Relaxed structures: Fm-3m BaSe(100) on P-421m BaS3(100)

6 cells of BaSe(100) on 5 of BaS3(100), with [001] along [010]; the film is strained by +5.0% and +3.9% in the plane and −1.4% along its normal. The learned potential PET-MAD placed the film on the substrate, for up to three pairs of terminations. DFT then relaxed up to 6 Å on each side of the interface, with the rest of the substrate held and the rest of the film rigid, and the same atoms of each slab alone.

The interface (66 Ba, 90 S and 36 Se atoms), relaxed in r2SCAN+rVV10:
192
Lattice="0 6.8689 0 -20.819 0 0 0 0 51.84" pbc="T T F"
S -18.683 1.434 6.714
S -14.52 1.434 6.714
S -10.356 1.434 6.714
S -6.192 1.434 6.714
S -2.028 1.434 6.714
S -17.564 0.137 7.85
S -13.4 0.137 7.85
S -9.236 0.137 7.85
S -5.072 0.137 7.85
S -0.909 0.137 7.85
Ba -16.675 3.363 8.184
Ba -12.511 3.363 8.184
Ba -8.347 3.363 8.184
Ba -4.184 3.363 8.184
Ba -0.02 3.363 8.184
S -18.682 5.71 9.1
S -14.518 5.71 9.1
S -10.354 5.71 9.1
S -6.19 5.71 9.1
S -2.027 5.71 9.1
S -18.831 2.168 10.256
S -14.668 2.168 10.256
S -10.504 2.168 10.256
S -6.34 2.168 10.256
S -2.176 2.168 10.256
Ba -16.683 6.821 11.415
Ba -12.519 6.821 11.415
Ba -8.355 6.821 11.415
Ba -4.191 6.821 11.415
Ba -0.027 6.821 11.415
S -19.963 3.409 11.483
S -15.799 3.409 11.483
S -11.635 3.409 11.483
S -7.471 3.409 11.483
S -3.308 3.409 11.483
S -18.833 4.665 12.675
S -14.669 4.665 12.675
S -10.505 4.665 12.675
S -6.341 4.665 12.675
S -2.177 4.665 12.675
S -18.642 1.231 13.648
S -14.478 1.231 13.648
S -10.314 1.231 13.648
S -6.15 1.231 13.648
S -1.987 1.231 13.648
S -17.519 0 14.879
S -13.355 0 14.879
S -9.191 0 14.879
S -5.028 0 14.879
S -0.864 0 14.879
Ba -16.655 3.434 14.879
Ba -12.491 3.434 14.879
Ba -8.328 3.434 14.879
Ba -4.164 3.434 14.879
Ba 0 3.434 14.879
S -18.642 5.638 16.11
S -14.478 5.638 16.11
S -10.314 5.638 16.11
S -6.15 5.638 16.11
S -1.987 5.638 16.11
S -18.833 2.204 17.082
S -14.669 2.204 17.082
S -10.505 2.204 17.082
S -6.341 2.204 17.082
S -2.177 2.204 17.082
Ba -16.655 0 18.313
Ba -12.491 0 18.313
Ba -8.328 0 18.313
Ba -4.164 0 18.313
Ba 0 0 18.313
S -19.955 3.434 18.313
S -15.791 3.434 18.313
S -11.628 3.434 18.313
S -7.464 3.434 18.313
S -3.3 3.434 18.313
S -18.833 4.665 19.544
S -14.669 4.665 19.544
S -10.505 4.665 19.544
S -6.341 4.665 19.544
S -2.177 4.665 19.544
S -18.642 1.231 20.517
S -14.478 1.231 20.517
S -10.314 1.231 20.517
S -6.15 1.231 20.517
S -1.987 1.231 20.517
S -9.162 0.019 21.74
Ba -12.457 3.411 21.748
S -13.362 6.826 21.706
S -5.043 6.84 21.727
S -17.508 6.868 21.74
S -0.855 0.014 21.757
Ba -20.804 3.425 21.794
Ba -16.659 3.402 21.791
Ba -8.332 3.416 21.751
Ba -4.146 3.422 21.776
S -14.49 5.593 22.946
S -10.277 5.643 22.984
S -6.181 5.626 22.97
S -1.996 5.644 22.988
S -18.624 5.663 23.013
S -14.569 2.133 23.884
S -6.436 2.18 23.987
S -18.938 2.214 24.132
S -10.462 2.28 24.066
S -2.106 2.288 24.063
Ba -4.179 0.114 24.934
Ba -12.464 6.85 24.934
Ba -16.59 0.016 25.11
S -3.461 3.494 25.114
S -15.669 3.393 25.154
S -11.656 3.547 25.23
Ba -0.108 6.748 25.248
S -7.438 3.48 25.287
Ba -8.337 6.775 25.253
S -19.945 3.556 25.371
S -6.22 4.76 26.343
S -18.65 4.873 26.301
S -14.656 4.748 26.367
S -10.47 4.787 26.446
S -2.469 4.802 26.497
Ba -8.48 2.99 28.695
Se -1.233 6.413 28.73
Se -8.525 6.505 28.715
Ba -1.344 2.849 28.804
Ba -15.358 2.914 28.834
Se -15.364 6.519 28.831
Se -4.784 2.367 28.881
Ba -4.762 5.963 28.917
Se -18.772 2.55 29.004
Se -11.954 2.552 28.959
Ba -11.933 6.138 29.008
Ba -18.722 6.183 29.099
Se -8.363 2.877 32.021
Ba -8.371 6.295 32.026
Ba -4.899 2.707 32.053
Ba -18.77 2.784 32.143
Ba -11.84 2.775 32.106
Se -1.427 2.847 32.08
Se -15.313 2.884 32.114
Se -4.876 6.124 32.091
Ba -15.298 6.292 32.118
Ba -1.414 6.26 32.087
Se -18.782 6.192 32.212
Se -11.834 6.19 32.156
Se -18.773 2.801 35.374
Ba -15.304 2.801 35.374
Se -11.834 2.801 35.374
Ba -8.364 2.801 35.374
Se -4.894 2.801 35.374
Ba -1.424 2.801 35.374
Ba -18.773 6.236 35.374
Se -15.304 6.236 35.374
Ba -11.834 6.236 35.374
Se -8.364 6.236 35.374
Ba -4.894 6.236 35.374
Se -1.424 6.236 35.374
Ba -18.773 2.801 38.631
Se -15.304 2.801 38.631
Ba -11.834 2.801 38.631
Se -8.364 2.801 38.631
Ba -4.894 2.801 38.631
Se -1.424 2.801 38.631
Se -18.773 6.236 38.631
Ba -15.304 6.236 38.631
Se -11.834 6.236 38.631
Ba -8.364 6.236 38.631
Se -4.894 6.236 38.631
Ba -1.424 6.236 38.631
Se -18.778 2.8 41.905
Ba -15.297 2.805 41.913
Se -11.838 2.8 41.905
Ba -8.358 2.805 41.913
Se -4.899 2.8 41.905
Ba -1.418 2.805 41.913
Ba -18.767 6.239 41.913
Se -15.308 6.234 41.905
Ba -11.827 6.239 41.913
Se -8.368 6.234 41.905
Ba -4.888 6.239 41.913
Se -1.429 6.234 41.905
Ba -18.773 2.801 45.083
Se -15.306 2.799 45.113
Ba -11.833 2.801 45.083
Se -8.366 2.799 45.113
Ba -4.893 2.801 45.083
Se -1.427 2.799 45.113
Se -18.776 6.233 45.113
Ba -15.303 6.235 45.083
Se -11.836 6.233 45.113
Ba -8.363 6.235 45.083
Se -4.896 6.233 45.113
Ba -1.423 6.235 45.083

The strained slab of Fm-3m BaSe(100) alone (36 Ba and 36 Se atoms), relaxed in r2SCAN+rVV10:
72
Lattice="0 6.8689 0 -20.819 0 0 0 0 30.24" pbc="T T F"
Se -18.771 2.816 7.006
Ba -15.299 2.817 7.041
Se -11.832 2.816 7.006
Ba -8.359 2.817 7.041
Se -4.892 2.816 7.006
Ba -1.419 2.817 7.041
Ba -18.768 6.251 7.041
Se -15.302 6.251 7.006
Ba -11.829 6.251 7.041
Se -8.362 6.251 7.006
Ba -4.889 6.251 7.041
Se -1.422 6.251 7.006
Ba -18.769 2.818 10.213
Se -15.302 2.818 10.223
Ba -11.83 2.818 10.213
Se -8.362 2.818 10.223
Ba -4.89 2.818 10.213
Se -1.422 2.818 10.223
Se -18.772 6.252 10.223
Ba -15.299 6.253 10.213
Se -11.832 6.252 10.223
Ba -8.36 6.253 10.213
Se -4.892 6.252 10.223
Ba -1.42 6.253 10.213
Se -18.77 2.818 13.496
Ba -15.3 2.818 13.496
Se -11.831 2.818 13.496
Ba -8.361 2.818 13.496
Se -4.891 2.818 13.496
Ba -1.421 2.818 13.496
Ba -18.77 6.252 13.496
Se -15.3 6.252 13.496
Ba -11.831 6.252 13.496
Se -8.361 6.252 13.496
Ba -4.891 6.252 13.496
Se -1.421 6.252 13.496
Ba -18.77 2.818 16.753
Se -15.3 2.818 16.753
Ba -11.831 2.818 16.753
Se -8.361 2.818 16.753
Ba -4.891 2.818 16.753
Se -1.421 2.818 16.753
Se -18.77 6.252 16.753
Ba -15.3 6.252 16.753
Se -11.831 6.252 16.753
Ba -8.361 6.252 16.753
Se -4.891 6.252 16.753
Ba -1.421 6.252 16.753
Se -18.775 2.817 20.027
Ba -15.294 2.821 20.035
Se -11.835 2.817 20.027
Ba -8.354 2.821 20.035
Se -4.895 2.817 20.027
Ba -1.415 2.821 20.035
Ba -18.764 6.256 20.035
Se -15.305 6.251 20.027
Ba -11.824 6.256 20.035
Se -8.365 6.251 20.027
Ba -4.884 6.256 20.035
Se -1.426 6.251 20.027
Ba -18.769 2.817 23.204
Se -15.303 2.815 23.235
Ba -11.83 2.817 23.204
Se -8.363 2.815 23.235
Ba -4.89 2.817 23.204
Se -1.423 2.815 23.235
Se -18.772 6.25 23.235
Se -11.833 6.25 23.235
Se -4.893 6.25 23.235
Ba -15.3 6.252 23.204
Ba -8.36 6.252 23.204
Ba -1.42 6.252 23.204
